Relaxed point defects in VSrSi2O6 (C2/c)

Each is one defect in a periodic cell, named by the atoms that it adds and removes. Nearby atoms may have rearranged, and its site needn't be the most stable one. Unless it was free, the lattice is the bulk crystal's, which may come from another functional.

One Si vacancy (O48Si15Sr8V8, net moment 2 μB), relaxed in r2SCAN+U:
79
Lattice="-8.7204 0 -5.1075 2.5095 0 -10.2153 -3.7643 -9.3069 15.323" pbc="T T T"
O -3.163 -0.323 -12.704
O -5.825 -0.758 -12.158
Si -4.232 -0.916 -11.711
O -0.948 -0.16 -10.123
O -6.356 -2.436 -9.128
Sr -2.8 -1.784 -8.975
O -4.635 -0.28 -7.933
O -7.104 -0.609 -6.956
O -2.028 -2.18 -6.594
Si -5.493 -0.793 -6.578
Sr -8.231 -2.812 -6.49
V -3.475 -3.754 -6.362
O -5.155 -2.347 -6.26
Si -1.32 -0.805 -6.224
O 0.257 -0.794 -5.902
O -7.193 -4.769 -5.02
O -2.123 -0.024 -4.995
O -2.759 -3.856 -4.364
O -7.679 -2.422 -4.05
Si -1.199 -3.782 -4.006
Sr -8.959 -6.439 -3.869
Sr -4.217 -1.605 -3.897
V -8.998 -0.815 -3.86
V 0.919 -0.828 -3.864
Si -6.943 -3.791 -3.664
O -0.548 -2.38 -3.627
O -5.383 -3.826 -3.314
O -0.888 -4.768 -2.668
O -7.796 -4.557 -2.448
O -3.36 -5.395 -1.801
O -8.202 -6.911 -1.489
O -3.218 -2.236 -1.538
Si -1.796 -5.462 -1.449
V -4.706 -3.764 -1.292
Sr -9.586 -2.828 -1.257
V -9.614 -8.467 -1.244
Si -7.539 -5.521 -1.084
Si -2.568 -0.848 -1.145
O -6.403 -2.399 -0.943
O -0.985 -0.811 -0.77
O -5.971 -5.429 -0.663
O -1.5 -4.462 -0.112
O -8.442 -4.802 0.114
O -9.35 -8.632 0.558
O -3.98 -3.913 0.762
O -3.832 -6.947 1.076
Si -2.401 -3.765 1.097
Sr -10.253 -6.502 1.294
V -5.319 -5.529 1.351
Si -8.159 -3.81 1.453
O -1.803 -2.329 1.498
O -6.53 -6.55 1.648
O -6.568 -3.886 1.779
O -2.105 -4.739 2.45
O -9.045 -4.57 2.639
O -4.58 -5.387 3.214
O -9.418 -6.918 3.626
Si -3.015 -5.484 3.643
Sr -6.094 -7.651 3.779
O -2.361 -6.896 4.014
Si -8.786 -5.512 4.01
O -7.227 -5.436 4.366
O -7.81 -9.196 4.962
O -2.798 -4.516 4.994
O -10.261 -8.533 5.821
O -5.059 -7.052 6.096
Si -8.688 -8.504 6.169
V -6.559 -5.504 6.385
Si -4.46 -8.459 6.523
O -8.086 -7.084 6.595
O -2.902 -8.589 6.914
O -5.367 -9.136 7.748
V -2.197 -8.453 8.915
Sr -7.25 -7.555 8.919
O -3.67 -6.87 9.165
O -8.74 -9.154 9.903
Si -5.683 -8.373 11.676
O -4.114 -8.434 12.061
O -6.552 -9.099 12.885
